Relaxed structures: R-3m Sb2Te3(0001) on Pm-3m Sr3BiN(110)

10 cells of Sb2Te3(0001) on 4 of Sr3BiN(110), with [10-10] along [1-10]; the film is strained by −0.7% and −2.7% in the plane and +1.8% along its normal. The learned potential PET-MAD placed the film on the substrate, for up to three pairs of terminations. DFT then relaxed up to 6 Å on each side of the interface, with the rest of the substrate held and the rest of the film rigid, and the same atoms of each slab alone.

The interface (24 Bi, 24 N, 60 Sb, 72 Sr and 90 Te atoms), relaxed in r2SCAN+rVV10:
270
Lattice="0 7.3668 0 -20.8365 0 0 0 0 67.2" pbc="T T F"
Sr -18.232 2.093 7.421
Sr -13.023 2.093 7.421
Sr -7.814 2.093 7.421
Sr -2.604 2.093 7.421
Sr -20.834 7.148 8.744
Sr -15.625 7.148 8.744
Sr -10.416 7.148 8.744
Sr -5.206 7.148 8.744
N -18.235 0.215 8.814
N -13.026 0.215 8.814
N -7.817 0.215 8.814
N -2.608 0.215 8.814
Bi -15.627 3.574 8.952
Bi -10.418 3.574 8.952
Bi -5.208 3.574 8.952
Bi 0.001 3.574 8.952
Sr -18.229 5.397 10.48
Sr -13.02 5.397 10.48
Sr -7.811 5.397 10.48
Sr -2.602 5.397 10.48
Sr -18.231 1.712 10.83
Sr -13.022 1.712 10.83
Sr -7.813 1.712 10.83
Sr -2.604 1.712 10.83
Bi -15.627 0 12.507
Bi -10.418 0 12.507
Bi -5.209 0 12.507
Bi 0 0 12.507
N -18.232 3.683 12.507
Sr -15.627 3.683 12.507
N -13.023 3.683 12.507
Sr -10.418 3.683 12.507
N -7.814 3.683 12.507
Sr -5.209 3.683 12.507
N -2.605 3.683 12.507
Sr 0 3.683 12.507
Sr -18.232 1.842 14.349
Sr -13.023 1.842 14.349
Sr -7.814 1.842 14.349
Sr -2.605 1.842 14.349
Sr -18.232 5.525 14.349
Sr -13.023 5.525 14.349
Sr -7.814 5.525 14.349
Sr -2.605 5.525 14.349
N -18.232 0 16.191
Sr -15.627 0 16.191
N -13.023 0 16.191
Sr -10.418 0 16.191
N -7.814 0 16.191
Sr -5.209 0 16.191
N -2.605 0 16.191
Sr 0 0 16.191
Bi -15.627 3.683 16.191
Bi -10.418 3.683 16.191
Bi -5.209 3.683 16.191
Bi 0 3.683 16.191
Sr -18.232 1.842 18.032
Sr -13.023 1.842 18.032
Sr -7.814 1.842 18.032
Sr -2.605 1.842 18.032
Sr -18.232 5.525 18.032
Sr -13.023 5.525 18.032
Sr -7.814 5.525 18.032
Sr -2.605 5.525 18.032
Bi -15.627 0 19.874
Bi -10.418 0 19.874
Bi -5.209 0 19.874
Bi 0 0 19.874
N -18.232 3.683 19.874
Sr -15.627 3.683 19.874
N -13.023 3.683 19.874
Sr -10.418 3.683 19.874
N -7.814 3.683 19.874
Sr -5.209 3.683 19.874
N -2.605 3.683 19.874
Sr 0 3.683 19.874
Sr -18.232 1.842 21.716
Sr -13.023 1.842 21.716
Sr -7.814 1.842 21.716
Sr -2.605 1.842 21.716
Sr -18.232 5.525 21.716
Sr -13.023 5.525 21.716
Sr -7.814 5.525 21.716
Sr -2.605 5.525 21.716
N -18.231 0.018 23.521
N -13.024 0.017 23.52
N -7.814 0.006 23.503
Sr -5.209 0.028 23.548
N -2.604 0.006 23.503
Bi -20.831 3.648 23.511
Bi -10.423 3.648 23.511
Bi -5.209 3.639 23.504
Bi -15.628 3.657 23.516
Sr -15.627 0.048 23.563
Sr -10.419 0.037 23.559
Sr 0.001 0.037 23.558
Sr -18.232 5.412 25.268
Sr -13.024 5.412 25.267
Sr -7.812 5.396 25.269
Sr -2.605 5.396 25.269
Sr -18.233 1.8 25.613
Sr -13.023 1.8 25.614
Sr -7.814 1.752 25.593
Sr -2.603 1.753 25.592
Bi -5.209 7.24 27.017
Bi -10.361 7.267 27.041
Bi -0.057 7.267 27.041
Bi -15.627 7.3 27.06
N -18.24 3.933 27.238
N -13.015 3.933 27.237
N -7.8 3.858 27.191
N -2.618 3.858 27.192
Sr -5.208 3.397 27.499
Sr -10.398 3.46 27.57
Sr -0.02 3.459 27.573
Sr -15.628 3.508 27.65
Sr -7.733 5.781 28.712
Sr -2.685 5.782 28.712
Sr -18.291 5.968 28.655
Sr -12.963 5.967 28.655
Te -5.212 4.401 30.939
Te -9.584 4.262 31.042
Te -0.84 4.26 31.043
Te -19.748 0.641 31.127
Te -15.632 0.554 31.097
Te -11.516 0.642 31.128
Te -7.326 0.778 31.123
Te -3.1 0.778 31.124
Te -17.596 4.167 31.238
Te -13.669 4.167 31.236
Sb -7.311 5.681 32.819
Sb -3.115 5.682 32.82
Sb -9.406 1.89 32.932
Sb -1.019 1.888 32.932
Sb -5.213 1.982 32.863
Sb -19.754 5.561 32.863
Sb -11.509 5.563 32.862
Sb -17.683 1.73 32.969
Sb -13.58 1.731 32.969
Sb -15.632 5.518 32.952
Te -5.213 6.828 34.704
Te -7.306 3.151 34.833
Te -3.12 3.151 34.833
Te -9.371 6.797 34.806
Te -1.055 6.797 34.807
Te -19.783 3.127 34.909
Te -11.48 3.127 34.908
Te -15.632 3.122 34.957
Te -17.727 6.786 34.952
Te -13.536 6.787 34.951
Sb -19.799 0.693 36.93
Sb -15.631 0.693 36.93
Sb -11.464 0.693 36.93
Sb -7.297 0.693 36.93
Sb -3.129 0.693 36.93
Sb -17.715 4.376 36.93
Sb -13.548 4.376 36.93
Sb -9.38 4.376 36.93
Sb -5.213 4.376 36.93
Sb -1.046 4.376 36.93
Te -17.715 1.929 38.66
Te -13.548 1.929 38.66
Te -9.381 1.929 38.66
Te -5.213 1.929 38.66
Te -1.046 1.929 38.66
Te -19.799 5.612 38.66
Te -15.632 5.612 38.66
Te -11.464 5.612 38.66
Te -7.297 5.612 38.66
Te -3.13 5.612 38.66
Te -19.799 3.118 41.748
Te -15.632 3.118 41.748
Te -11.465 3.118 41.748
Te -7.297 3.118 41.748
Te -3.13 3.118 41.748
Te -17.716 6.801 41.748
Te -13.548 6.801 41.748
Te -9.381 6.801 41.748
Te -5.214 6.801 41.748
Te -1.046 6.801 41.748
Sb -19.798 0.673 43.478
Sb -15.631 0.673 43.478
Sb -11.464 0.673 43.478
Sb -7.296 0.673 43.478
Sb -3.129 0.673 43.478
Sb -17.715 4.356 43.478
Sb -13.547 4.356 43.478
Sb -9.38 4.356 43.478
Sb -5.213 4.356 43.478
Sb -1.046 4.356 43.478
Te -17.715 1.909 45.486
Te -13.548 1.909 45.486
Te -9.381 1.909 45.486
Te -5.214 1.909 45.486
Te -1.046 1.909 45.486
Te -19.799 5.593 45.486
Te -15.632 5.593 45.486
Te -11.464 5.593 45.486
Te -7.297 5.593 45.486
Te -3.13 5.593 45.486
Sb -19.799 3.148 47.494
Sb -15.631 3.148 47.494
Sb -11.464 3.148 47.494
Sb -7.297 3.148 47.494
Sb -3.129 3.148 47.494
Sb -17.715 6.832 47.494
Sb -13.548 6.832 47.494
Sb -9.38 6.832 47.494
Sb -5.213 6.832 47.494
Sb -1.046 6.832 47.494
Te -19.799 0.701 49.224
Te -15.632 0.701 49.224
Te -11.464 0.701 49.224
Te -7.297 0.701 49.224
Te -3.13 0.701 49.224
Te -17.715 4.385 49.224
Te -13.548 4.385 49.224
Te -9.381 4.385 49.224
Te -5.213 4.385 49.224
Te -1.046 4.385 49.224
Te -17.716 1.89 52.312
Te -13.548 1.89 52.312
Te -9.381 1.89 52.312
Te -5.214 1.89 52.312
Te -1.046 1.89 52.312
Te -19.799 5.574 52.312
Te -15.632 5.574 52.312
Te -11.465 5.574 52.312
Te -7.297 5.574 52.312
Te -3.13 5.574 52.312
Sb -19.798 3.128 54.042
Sb -15.631 3.128 54.042
Sb -11.464 3.128 54.042
Sb -7.296 3.128 54.042
Sb -3.129 3.128 54.042
Sb -17.715 6.812 54.042
Sb -13.547 6.812 54.042
Sb -9.38 6.812 54.042
Sb -5.213 6.812 54.042
Sb -1.046 6.812 54.042
Te -19.798 0.693 56.044
Te -15.631 0.693 56.044
Te -11.463 0.693 56.044
Te -7.296 0.693 56.044
Te -3.129 0.693 56.044
Te -17.714 4.376 56.044
Te -13.547 4.376 56.044
Te -9.38 4.376 56.044
Te -5.212 4.376 56.044
Te -1.045 4.376 56.044
Sb -17.71 1.94 58.05
Sb -13.543 1.94 58.05
Sb -9.376 1.94 58.05
Sb -5.208 1.94 58.05
Sb -1.041 1.94 58.05
Sb -19.794 5.624 58.05
Sb -15.627 5.624 58.05
Sb -11.459 5.624 58.05
Sb -7.292 5.624 58.05
Sb -3.125 5.624 58.05
Te -19.793 3.186 59.772
Te -15.626 3.186 59.772
Te -11.459 3.186 59.772
Te -7.291 3.186 59.772
Te -3.124 3.186 59.772
Te -17.709 6.869 59.772
Te -13.542 6.869 59.772
Te -9.375 6.869 59.772
Te -5.208 6.869 59.772
Te -1.04 6.869 59.772

The strained slab of R-3m Sb2Te3(0001) alone (60 Sb and 90 Te atoms), relaxed in r2SCAN+rVV10:
150
Lattice="0 7.3668 0 -20.8365 0 0 0 0 43.2" pbc="T T F"
Te -19.799 0.674 7.314
Te -15.632 0.674 7.314
Te -11.465 0.674 7.314
Te -7.297 0.674 7.314
Te -3.13 0.674 7.314
Te -17.716 4.358 7.314
Te -13.548 4.358 7.314
Te -9.381 4.358 7.314
Te -5.214 4.358 7.314
Te -1.046 4.358 7.314
Sb -17.715 1.921 9.036
Sb -13.548 1.921 9.036
Sb -9.381 1.921 9.036
Sb -5.213 1.921 9.036
Sb -1.046 1.921 9.036
Sb -19.799 5.604 9.036
Sb -15.632 5.604 9.036
Sb -11.464 5.604 9.036
Sb -7.297 5.604 9.036
Sb -3.13 5.604 9.036
Te -19.801 3.17 11.041
Te -15.634 3.17 11.041
Te -11.467 3.17 11.041
Te -7.299 3.17 11.041
Te -3.132 3.17 11.041
Te -17.718 6.853 11.041
Te -13.55 6.853 11.041
Te -9.383 6.853 11.041
Te -5.216 6.853 11.041
Te -1.048 6.853 11.041
Sb -19.801 0.736 13.044
Sb -15.634 0.736 13.044
Sb -11.467 0.736 13.044
Sb -7.299 0.736 13.044
Sb -3.132 0.736 13.044
Sb -17.718 4.419 13.044
Sb -13.55 4.419 13.044
Sb -9.383 4.419 13.044
Sb -5.216 4.419 13.044
Sb -1.048 4.419 13.044
Te -17.718 1.972 14.774
Te -13.551 1.972 14.774
Te -9.383 1.972 14.774
Te -5.216 1.972 14.774
Te -1.049 1.972 14.774
Te -19.802 5.655 14.774
Te -15.634 5.655 14.774
Te -11.467 5.655 14.774
Te -7.3 5.655 14.774
Te -3.132 5.655 14.774
Te -19.802 3.161 17.862
Te -15.635 3.161 17.862
Te -11.467 3.161 17.862
Te -7.3 3.161 17.862
Te -3.133 3.161 17.862
Te -17.718 6.844 17.862
Te -13.551 6.844 17.862
Te -9.384 6.844 17.862
Te -5.216 6.844 17.862
Te -1.049 6.844 17.862
Sb -19.801 0.716 19.592
Sb -15.634 0.716 19.592
Sb -11.466 0.716 19.592
Sb -7.299 0.716 19.592
Sb -3.132 0.716 19.592
Sb -17.717 4.399 19.592
Sb -13.55 4.399 19.592
Sb -9.383 4.399 19.592
Sb -5.215 4.399 19.592
Sb -1.048 4.399 19.592
Te -17.718 1.953 21.6
Te -13.551 1.953 21.6
Te -9.383 1.953 21.6
Te -5.216 1.953 21.6
Te -1.049 1.953 21.6
Te -19.802 5.636 21.6
Te -15.634 5.636 21.6
Te -11.467 5.636 21.6
Te -7.3 5.636 21.6
Te -3.132 5.636 21.6
Sb -19.801 3.191 23.608
Sb -15.634 3.191 23.608
Sb -11.467 3.191 23.608
Sb -7.299 3.191 23.608
Sb -3.132 3.191 23.608
Sb -17.718 6.875 23.608
Sb -13.55 6.875 23.608
Sb -9.383 6.875 23.608
Sb -5.216 6.875 23.608
Sb -1.048 6.875 23.608
Te -19.802 0.744 25.338
Te -15.634 0.744 25.338
Te -11.467 0.744 25.338
Te -7.3 0.744 25.338
Te -3.132 0.744 25.338
Te -17.718 4.428 25.338
Te -13.551 4.428 25.338
Te -9.383 4.428 25.338
Te -5.216 4.428 25.338
Te -1.049 4.428 25.338
Te -17.718 1.933 28.426
Te -13.551 1.933 28.426
Te -9.384 1.933 28.426
Te -5.216 1.933 28.426
Te -1.049 1.933 28.426
Te -19.802 5.617 28.426
Te -15.635 5.617 28.426
Te -11.467 5.617 28.426
Te -7.3 5.617 28.426
Te -3.133 5.617 28.426
Sb -19.801 3.171 30.156
Sb -15.634 3.171 30.156
Sb -11.466 3.171 30.156
Sb -7.299 3.171 30.156
Sb -3.132 3.171 30.156
Sb -17.717 6.855 30.156
Sb -13.55 6.855 30.156
Sb -9.383 6.855 30.156
Sb -5.215 6.855 30.156
Sb -1.048 6.855 30.156
Te -19.8 0.736 32.158
Te -15.633 0.736 32.158
Te -11.466 0.736 32.158
Te -7.299 0.736 32.158
Te -3.131 0.736 32.158
Te -17.717 4.419 32.158
Te -13.55 4.419 32.158
Te -9.382 4.419 32.158
Te -5.215 4.419 32.158
Te -1.048 4.419 32.158
Sb -17.713 1.983 34.164
Sb -13.546 1.983 34.164
Sb -9.378 1.983 34.164
Sb -5.211 1.983 34.164
Sb -1.044 1.983 34.164
Sb -19.797 5.667 34.164
Sb -15.629 5.667 34.164
Sb -11.462 5.667 34.164
Sb -7.295 5.667 34.164
Sb -3.127 5.667 34.164
Te -19.796 3.229 35.886
Te -15.628 3.229 35.886
Te -11.461 3.229 35.886
Te -7.294 3.229 35.886
Te -3.127 3.229 35.886
Te -17.712 6.912 35.886
Te -13.545 6.912 35.886
Te -9.377 6.912 35.886
Te -5.21 6.912 35.886
Te -1.043 6.912 35.886
